Relaxed surfaces of GeMgSc3Al7 (Pmmm)

Miller indices refer to the conventional cell with roughly a = 4.1 Å, b = 4.2 Å, c = 12.4 Å. A slab's termination, or an adsorbate's site, needn't be the most stable one. Unless it was free, the lattice is the bulk crystal's, which may come from another functional.

A (001) slab (7 Al, 1 Ge, 1 Mg and 3 Sc atoms), relaxed in r2SCAN with the first 4 atoms held:
12
Lattice="4.0763 0 0 0 4.1312 0 0 0 25.1847" pbc="T T F"
Al 0 0 11.607
Al 2.038 2.066 11.603
Sc 2.038 0 13.645
Al 0 2.066 13.645
Mg 2.038 2.066 7.242
Ge 0 0 7.604
Al 0 2.066 9.499
Sc 2.038 0 9.58
Al 0 0 15.72
Al 2.038 2.066 15.719
Al 0 2.066 17.67
Sc 2.038 0 17.76

A (113) slab (35 Al, 5 Ge, 5 Mg and 15 Sc atoms), relaxed in r2SCAN:
60
Lattice="5.8037 0 0 2.7854 15.1415 0 0 0 24.5191" pbc="T T F"
Mg 2.828 10.138 7.127
Al 1.562 7.526 7.321
Al 0.046 0.094 7.43
Al 2.915 0.074 7.415
Al 4.423 2.609 7.416
Al 3.013 5.053 7.429
Al 5.841 5.097 7.404
Ge 5.799 10.17 7.428
Al 4.193 12.832 7.429
Sc 1.514 2.588 7.585
Sc 4.421 7.616 7.55
Sc 7.118 12.713 7.559
Al 4.433 5.839 9.802
Ge 2.927 8.463 9.818
Mg 5.881 8.49 9.845
Sc 4.295 11.012 9.841
Al 1.53 0.878 9.864
Sc 4.431 0.913 9.934
Al 3.007 3.422 9.871
Al 5.865 3.423 9.874
Sc 1.517 5.917 9.917
Al 7.217 11.062 9.872
Al 2.875 13.552 9.852
Al 5.728 13.561 9.862
Al 1.555 4.186 12.232
Al 2.934 11.869 12.231
Al 5.831 11.858 12.231
Al 3.025 1.733 12.288
Al 5.932 1.744 12.288
Sc 4.444 4.249 12.261
Mg 2.979 6.801 12.26
Ge 5.881 6.801 12.26
Al 4.404 9.416 12.287
Sc 7.319 9.353 12.258
Sc 4.372 14.372 12.26
Al 7.274 14.372 12.26
Al 4.545 2.54 14.647
Sc 4.442 7.685 14.602
Al 2.952 10.18 14.648
Al 5.898 10.179 14.645
Sc 7.332 12.688 14.585
Al 0.231 0.041 14.657
Al 3.084 0.05 14.667
Sc 1.664 2.59 14.678
Ge 3.032 5.139 14.701
Mg 5.881 5.112 14.674
Al 1.526 7.763 14.717
Al 4.429 12.724 14.655
Sc 4.445 11.013 16.934
Sc 4.645 0.889 16.96
Sc 1.538 5.986 16.969
Al 1.766 0.77 17.09
Ge 5.964 3.431 17.091
Al 2.946 8.549 17.09
Al 5.922 8.505 17.115
Al 7.339 10.993 17.103
Al 3.044 13.528 17.105
Al 5.913 13.507 17.089
Al 4.397 6.076 17.198
Mg 3.131 3.464 17.392
